Relaxed structures from a DFT study of CO adsorbed on bare CoSi2(111), ending in a Si-Co-Si trilayer

They can include metastable forms and reference structures, such as a clean host or a free molecule. Learned potentials proposed many of the starting structures, and made any amorphous part.

A slab (CCo27OSi54), relaxed in rev-vdW-DF2 with the first 27 atoms held:
83
Lattice="11.3464 0 0 -5.6732 9.8263 0 0 0 25.195" pbc="T T F"
Si 0 0 5.039
Si 3.782 0 5.039
Si 7.564 0 5.039
Si -1.891 3.275 5.039
Si 1.891 3.275 5.039
Si 5.673 3.275 5.039
Si -3.782 6.551 5.039
Si 0 6.551 5.039
Si 3.782 6.551 5.039
Co 0 2.184 5.811
Co 3.782 2.184 5.811
Co 7.565 2.184 5.811
Co -1.891 5.459 5.811
Co 1.891 5.459 5.811
Co 5.673 5.459 5.811
Co -3.782 8.735 5.811
Co 0 8.735 5.811
Co 3.782 8.735 5.811
Si 1.891 1.091 6.583
Si 5.673 1.091 6.583
Si 9.455 1.091 6.583
Si 0 4.367 6.583
Si 3.782 4.367 6.583
Si 7.564 4.367 6.583
Si -1.891 7.642 6.583
Si 1.891 7.642 6.583
Si 5.673 7.642 6.583
Si 0.002 2.205 8.112
Si 3.785 2.183 8.097
Si 7.565 2.183 8.097
Si -1.889 5.458 8.092
Si 1.892 5.458 8.092
Si 5.675 5.457 8.097
Si -3.761 8.722 8.112
Si 0.002 8.732 8.092
Si 3.764 8.721 8.112
Co 1.895 1.091 8.905
Co 5.675 1.088 8.903
Co 9.456 1.091 8.905
Co 0.003 4.394 8.948
Co 3.782 4.367 8.904
Co 7.569 4.367 8.903
Co -1.864 7.627 8.948
Co 1.869 7.626 8.948
Co 5.676 7.639 8.905
Si -1.889 3.274 9.722
Si 1.894 3.274 9.722
Si 5.676 3.274 9.704
Si -3.778 6.548 9.723
Si 3.784 6.548 9.722
Si -5.671 9.824 9.709
Si -1.887 9.824 9.722
Si 1.893 9.824 9.721
Si 0.003 6.549 9.794
Si 1.899 1.09 11.219
Si 5.678 1.112 11.203
Si 9.458 1.09 11.219
Si 3.807 4.353 11.204
Si 7.549 4.352 11.203
Si 5.678 7.636 11.219
Si 0.004 4.394 11.271
Si -1.861 7.625 11.27
Si 1.87 7.625 11.271
Co -1.885 3.272 12.032
Co 1.891 3.273 12.033
Co 5.677 3.273 12.024
Co -3.778 6.551 12.034
Co 3.784 6.551 12.033
Co -5.67 9.824 12.019
Co -1.89 9.822 12.034
Co 1.897 9.822 12.032
Co 0 6.55 12.388
Si 0.001 2.166 12.713
Si 3.786 2.185 12.726
Si 7.563 2.184 12.725
Si -1.992 5.396 12.725
Si 1.991 5.401 12.726
Si 5.673 5.454 12.726
Si -3.796 8.742 12.715
Si 3.797 8.742 12.713
Si 0.003 8.852 12.725
C -0.018 6.56 14.138
O -0.031 6.568 15.299

A slab (CCo27OSi54), relaxed in vdW-DF2 with the first 27 atoms held:
83
Lattice="11.6053 0 0 -5.8027 10.0505 0 0 0 25.77" pbc="T T F"
Si 0 0 5.154
Si 3.869 0 5.154
Si 7.737 0 5.154
Si -1.934 3.35 5.154
Si 1.934 3.35 5.154
Si 5.802 3.35 5.154
Si -3.869 6.7 5.154
Si 0 6.7 5.154
Si 3.869 6.7 5.154
Co 0 2.234 5.944
Co 3.869 2.234 5.944
Co 7.737 2.234 5.944
Co -1.934 5.584 5.944
Co 1.934 5.584 5.944
Co 5.802 5.584 5.944
Co -3.869 8.934 5.944
Co 0 8.934 5.944
Co 3.869 8.934 5.944
Si 1.934 1.116 6.733
Si 5.802 1.116 6.733
Si 9.671 1.116 6.733
Si 0 4.466 6.733
Si 3.869 4.466 6.733
Si 7.737 4.466 6.733
Si -1.934 7.817 6.733
Si 1.934 7.817 6.733
Si 5.802 7.817 6.733
Si 3.871 2.231 8.275
Si 7.74 2.231 8.275
Si 0.004 2.257 8.292
Si -1.932 5.581 8.271
Si 1.939 5.58 8.27
Si 5.806 5.581 8.275
Si -3.842 8.918 8.293
Si 0.003 8.932 8.271
Si 3.848 8.917 8.292
Co 1.938 1.113 9.11
Co 5.806 1.113 9.109
Co 9.676 1.114 9.11
Co 3.872 4.465 9.109
Co 7.742 4.465 9.109
Co 5.807 7.815 9.11
Co 0.004 4.496 9.163
Co -1.902 7.798 9.164
Co 1.911 7.798 9.163
Si 5.807 3.347 9.94
Si 3.871 0 9.958
Si 7.742 0 9.957
Si -1.932 3.345 9.957
Si 1.94 3.344 9.956
Si -3.867 6.697 9.957
Si 3.876 6.697 9.956
Si -5.799 10.048 9.953
Si 0.005 6.697 10.059
Si 1.946 1.113 11.484
Si 5.811 1.137 11.463
Si 9.677 1.113 11.484
Si 3.9 4.448 11.464
Si 7.723 4.448 11.463
Si 5.811 7.808 11.484
Si 0.008 4.504 11.55
Si -1.889 7.791 11.551
Si 1.905 7.791 11.55
Co -1.923 3.346 12.313
Co 1.937 3.346 12.312
Co 5.81 3.346 12.304
Co -3.86 6.7 12.314
Co 3.873 6.7 12.312
Co -5.796 10.046 12.309
Co -1.93 10.043 12.314
Co 1.943 10.043 12.313
Co 0.006 6.697 12.743
Si 0.002 2.209 13.031
Si 3.872 2.234 13.041
Si 7.739 2.232 13.041
Si -2.055 5.508 13.048
Si 2.06 5.511 13.045
Si 5.804 5.58 13.041
Si -3.886 8.944 13.033
Si 3.891 8.944 13.031
Si 0.005 9.076 13.048
C 0.006 6.697 14.529
O 0.006 6.697 15.691

A slab (CCo27OSi54), relaxed in RPBE with the first 27 atoms held:
83
Lattice="11.4353 0 0 -5.7177 9.9033 0 0 0 25.3925" pbc="T T F"
Si 0 0 5.079
Si 3.812 0 5.079
Si 7.624 0 5.079
Si -1.905 3.301 5.079
Si 1.905 3.301 5.079
Si 5.717 3.301 5.079
Si -3.812 6.602 5.079
Si 0 6.602 5.079
Si 3.812 6.602 5.079
Co 0 2.201 5.856
Co 3.812 2.201 5.856
Co 7.624 2.201 5.856
Co -1.906 5.502 5.856
Co 1.905 5.502 5.856
Co 5.717 5.502 5.856
Co -3.812 8.803 5.856
Co 0 8.803 5.856
Co 3.812 8.803 5.856
Si 1.905 1.1 6.635
Si 5.717 1.1 6.635
Si 9.529 1.1 6.635
Si 0 4.401 6.635
Si 3.812 4.401 6.635
Si 7.624 4.401 6.635
Si -1.906 7.702 6.635
Si 1.905 7.702 6.635
Si 5.717 7.702 6.635
Si 0.003 2.222 8.176
Si 3.816 2.2 8.16
Si 7.624 2.2 8.16
Si -1.903 5.5 8.154
Si 1.908 5.5 8.154
Si 5.72 5.498 8.16
Si -3.789 8.789 8.176
Si 0.002 8.8 8.154
Si 3.793 8.788 8.176
Co 1.913 1.099 8.973
Co 5.721 1.096 8.972
Co 9.53 1.1 8.972
Co 0.004 4.429 9.019
Co 3.813 4.401 8.972
Co 7.63 4.401 8.972
Co -1.876 7.685 9.019
Co 1.883 7.685 9.019
Co 5.722 7.697 8.973
Si -1.903 3.3 9.79
Si 1.911 3.299 9.79
Si 5.722 3.299 9.774
Si -3.807 6.598 9.79
Si 3.815 6.598 9.79
Si -5.714 9.901 9.771
Si -1.901 9.9 9.791
Si 1.908 9.901 9.79
Si 0.005 6.599 9.869
Si 1.917 1.099 11.305
Si 5.724 1.119 11.289
Si 9.532 1.098 11.304
Si 3.839 4.385 11.29
Si 7.61 4.385 11.289
Si 5.724 7.694 11.305
Si 0.006 4.429 11.359
Si -1.872 7.683 11.36
Si 1.884 7.683 11.359
Co -1.898 3.299 12.119
Co 1.908 3.299 12.12
Co 5.723 3.298 12.11
Co -3.804 6.601 12.121
Co 3.815 6.601 12.12
Co -5.712 9.9 12.096
Co -1.901 9.897 12.121
Co 1.912 9.898 12.119
Co 0.004 6.599 12.512
Si 0.003 2.181 12.776
Si 3.818 2.201 12.795
Si 7.624 2.2 12.794
Si -1.997 5.443 12.796
Si 2.004 5.446 12.795
Si 5.72 5.496 12.795
Si -3.825 8.81 12.777
Si 3.83 8.81 12.776
Si 0.005 8.911 12.796
C 0.004 6.6 14.273
O 0.004 6.6 15.438
